Relaxed structures: Pbam Y4C5(110) on Cmcm CaSO4(010)

2 cells of Y4C5(110) on 2 of CaSO4(010), with [001] along [001]; the film is strained by +1.9% and −4.8% in the plane and +1.0% along its normal. The learned potential PET-MAD placed the film on the substrate, for up to three pairs of terminations. DFT then relaxed up to 6 Å on each side of the interface, with the rest of the substrate held and the rest of the film rigid, and the same atoms of each slab alone.

The interface (40 C, 24 Ca, 96 O, 24 S and 32 Y atoms), relaxed in r2SCAN+rVV10:
216
Lattice="0 6.9712 0 -13.8904 0 0 0 0 44.8" pbc="T T F"
O -11.649 1.742 7.275
O -9.194 1.746 7.266
O -4.704 1.742 7.275
O -2.249 1.746 7.266
S -10.418 1.742 8.072
S -3.473 1.742 8.072
Ca -6.949 1.737 8.153
Ca -0.003 1.737 8.153
O -13.881 4.022 8.361
O -6.936 4.022 8.361
O -6.945 6.422 8.356
O 0 6.422 8.356
O -10.412 0.542 8.977
O -3.467 0.542 8.977
O -10.415 2.939 8.98
O -3.47 2.939 8.98
S -6.944 5.223 9.203
S 0.001 5.223 9.203
Ca -10.421 5.225 9.472
Ca -3.475 5.225 9.472
O -12.703 5.23 10.113
O -8.137 5.22 10.103
O -5.758 5.23 10.113
O -1.192 5.22 10.103
O -12.701 1.741 10.348
O -8.134 1.74 10.349
O -5.756 1.741 10.348
O -1.188 1.74 10.349
Ca -10.418 1.741 11.156
S -6.944 1.742 11.225
Ca -3.473 1.741 11.156
S 0.001 1.742 11.225
O -10.417 4.044 11.559
O -3.472 4.044 11.559
O -10.418 6.409 11.556
O -3.473 6.409 11.556
O -6.944 0.558 12.11
O 0.001 0.558 12.11
O -13.888 2.925 12.11
O -6.943 2.925 12.11
S -10.418 5.227 12.449
Ca -6.945 5.228 12.403
S -3.473 5.227 12.449
Ca 0 5.228 12.403
O -11.606 5.228 13.315
O -9.229 5.228 13.315
O -4.661 5.228 13.315
O -2.284 5.228 13.315
O -11.606 1.743 13.448
O -9.229 1.743 13.448
O -4.661 1.743 13.448
O -2.284 1.743 13.448
S -10.418 1.743 14.322
Ca -6.945 1.743 14.305
S -3.473 1.743 14.322
Ca 0 1.743 14.305
O -6.945 4.049 14.648
O 0 4.049 14.648
O -6.945 6.408 14.648
O 0 6.408 14.648
O -10.418 0.563 15.206
O -3.473 0.563 15.206
O -10.418 2.922 15.206
O -3.473 2.922 15.206
Ca -10.418 5.228 15.549
S -6.945 5.228 15.532
Ca -3.473 5.228 15.549
S 0 5.228 15.532
O -12.702 5.228 16.405
O -8.134 5.228 16.405
O -5.757 5.228 16.405
O -1.188 5.228 16.405
O -12.702 1.743 16.539
O -8.134 1.743 16.539
O -5.757 1.743 16.539
O -1.188 1.743 16.539
Ca -10.418 1.743 17.395
S -6.945 1.743 17.412
Ca -3.473 1.743 17.395
S 0 1.743 17.412
O -10.418 4.049 17.738
O -3.473 4.049 17.738
O -10.418 6.408 17.738
O -3.473 6.408 17.738
O -6.945 0.563 18.296
O 0 0.563 18.296
O -6.945 2.922 18.296
O 0 2.922 18.296
S -10.418 5.228 18.622
Ca -6.945 5.228 18.639
S -3.473 5.228 18.622
Ca 0 5.228 18.639
O -11.606 5.228 19.495
O -9.229 5.228 19.495
O -4.661 5.228 19.495
O -2.284 5.228 19.495
O -11.606 1.743 19.629
O -9.229 1.743 19.629
O -4.661 1.743 19.629
O -2.284 1.743 19.629
S -3.472 1.731 20.512
Ca -0.069 1.677 20.527
S -10.417 1.758 20.494
Ca -6.928 1.766 20.517
O -0.08 3.974 20.79
O -6.961 4.072 20.791
O -6.914 6.435 20.78
O -13.834 6.336 20.926
O -3.452 0.537 21.392
O -10.423 0.596 21.394
O -10.429 2.948 21.387
O -3.424 2.901 21.41
Ca -3.51 5.189 21.735
Ca -10.458 5.255 21.654
S -6.951 5.259 21.676
S -0.046 5.103 21.75
O -8.16 5.283 22.52
O -5.679 1.95 22.616
O -12.766 4.964 22.638
O -1.248 5.127 22.601
O -5.765 5.244 22.559
O -8.045 1.648 22.783
O -1.014 1.654 22.931
Ca -10.25 1.872 23.521
Ca -3.48 1.65 23.619
S -6.793 1.801 23.606
O -12.612 1.964 23.64
O -10.916 6.577 23.589
O -10.331 4.263 23.94
O -3.53 3.948 23.974
O -3.389 6.307 23.997
S -0.093 1.675 24.111
O -6.531 0.594 24.39
O -6.902 2.998 24.434
S -10.413 5.603 24.579
O -0.162 0.38 24.816
Ca -6.983 5.311 24.802
Ca -13.736 5.055 24.93
S -3.474 5.117 24.858
O -0.532 2.768 25.03
O -9.145 6.088 25.066
O -2.244 5.016 25.736
O -4.651 5.188 25.748
O -11.457 5.531 25.657
C -8.726 1.229 27.034
C -7.462 1.176 27.13
C -8.658 4.6 27.187
C -7.391 4.643 27.183
Y -1.908 2.983 27.483
Y -1.986 6.541 27.608
Y -11.115 1.171 27.77
Y -11.092 4.669 27.794
C -13.599 4.742 27.903
C -13.529 1.236 28.133
Y -5.087 1.253 28.124
Y -5.076 4.707 28.166
C -0.805 4.734 28.683
C -0.797 1.27 28.764
Y -8.289 2.907 28.918
Y -8.267 6.434 28.883
C -3.706 2.982 29.206
C -3.724 6.479 29.217
C -10.676 6.424 29.332
C -10.67 2.91 29.383
C -6.692 1.207 29.929
Y -13.139 2.985 29.889
C -6.684 4.701 29.939
Y -13.166 6.431 29.891
Y -2.478 4.723 30.439
Y -2.513 1.259 30.484
C -7.755 4.692 30.746
C -7.729 1.194 30.781
Y -10.363 1.18 31.067
Y -5.452 2.963 31.071
Y -10.325 4.682 31.068
Y -5.449 6.452 31.07
C -12.74 1.219 31.56
C -12.707 4.705 31.555
C -0.15 1.224 31.84
C -0.093 4.708 31.937
C -4.009 1.218 32.612
C -4.009 4.704 32.612
C -5.307 1.224 32.937
C -5.307 4.709 32.937
Y -12.546 2.961 33.406
Y -12.546 6.447 33.406
Y -7.676 1.217 33.457
Y -7.676 4.703 33.457
C -10.298 1.221 33.758
C -10.298 4.706 33.758
Y -1.625 1.22 33.99
Y -1.625 4.705 33.99
C -11.314 1.219 34.623
Y -4.864 2.964 34.605
C -11.314 4.704 34.623
Y -4.864 6.449 34.605
C -7.323 2.96 35.188
C -7.323 6.446 35.188
C -0.409 2.961 35.264
C -0.409 6.447 35.264
C -3.321 1.223 35.709
Y -9.756 2.963 35.682
C -3.321 4.708 35.709
Y -9.756 6.448 35.682
Y -12.948 1.218 36.362
C -4.459 1.221 36.413
Y -12.948 4.704 36.362
C -4.459 4.707 36.413
Y -6.906 1.218 36.765
Y -6.906 4.704 36.765
Y -2.207 2.965 36.882
Y -2.207 6.45 36.882
C -10.62 1.226 37.382
C -9.355 1.22 37.431
C -10.62 4.712 37.382
C -9.355 4.705 37.431

The strained slab of Pbam Y4C5(110) alone (40 C and 32 Y atoms), relaxed in r2SCAN+rVV10:
72
Lattice="0 6.9712 0 -13.8904 0 0 0 0 24" pbc="T T F"
C -8.633 1.346 6.77
C -7.37 1.346 6.823
C -8.633 4.831 6.77
C -7.37 4.831 6.823
Y -1.929 3.088 7.389
Y -1.929 6.574 7.389
Y -11.047 1.345 7.48
Y -11.047 4.831 7.48
C -13.481 1.345 7.833
C -13.481 4.831 7.833
Y -5.046 1.346 7.902
Y -5.046 4.831 7.902
C -0.745 1.345 8.491
C -0.745 4.831 8.491
Y -8.222 3.088 8.564
Y -8.222 6.574 8.564
C -10.619 3.088 9.044
C -3.666 3.088 8.977
C -10.619 6.574 9.044
C -3.666 6.574 8.977
C -6.66 1.346 9.649
Y -13.087 3.088 9.633
C -6.66 4.832 9.649
Y -13.087 6.574 9.633
Y -2.458 1.345 10.258
Y -2.458 4.831 10.258
C -7.706 1.346 10.486
C -7.706 4.831 10.486
Y -10.285 1.345 10.783
Y -5.438 3.089 10.819
Y -10.285 4.831 10.783
Y -5.438 6.575 10.819
C -12.663 1.345 11.301
C -12.663 4.83 11.301
C -0.065 1.344 11.62
C -0.065 4.83 11.621
C -3.982 1.344 12.35
C -3.982 4.83 12.35
C -5.28 1.349 12.675
C -5.28 4.835 12.675
Y -12.519 3.087 13.144
Y -12.519 6.572 13.144
Y -7.649 1.343 13.195
Y -7.649 4.829 13.195
C -10.272 1.346 13.496
C -10.272 4.832 13.496
Y -1.599 1.345 13.728
Y -1.599 4.831 13.728
Y -4.837 3.089 14.343
Y -4.837 6.575 14.343
C -11.287 1.344 14.362
C -11.287 4.83 14.362
C -7.296 3.085 14.927
C -7.296 6.571 14.927
C -0.383 3.087 15.003
C -0.383 6.572 15.003
C -3.294 1.348 15.447
Y -9.73 3.088 15.421
C -3.294 4.834 15.447
Y -9.73 6.574 15.421
Y -12.921 1.343 16.1
Y -12.921 4.829 16.1
C -4.433 1.347 16.151
C -4.433 4.832 16.151
Y -6.879 1.344 16.503
Y -6.879 4.83 16.503
Y -2.18 3.09 16.62
Y -2.18 6.576 16.62
C -10.593 1.351 17.121
C -10.593 4.837 17.121
C -9.328 1.345 17.17
C -9.328 4.831 17.17
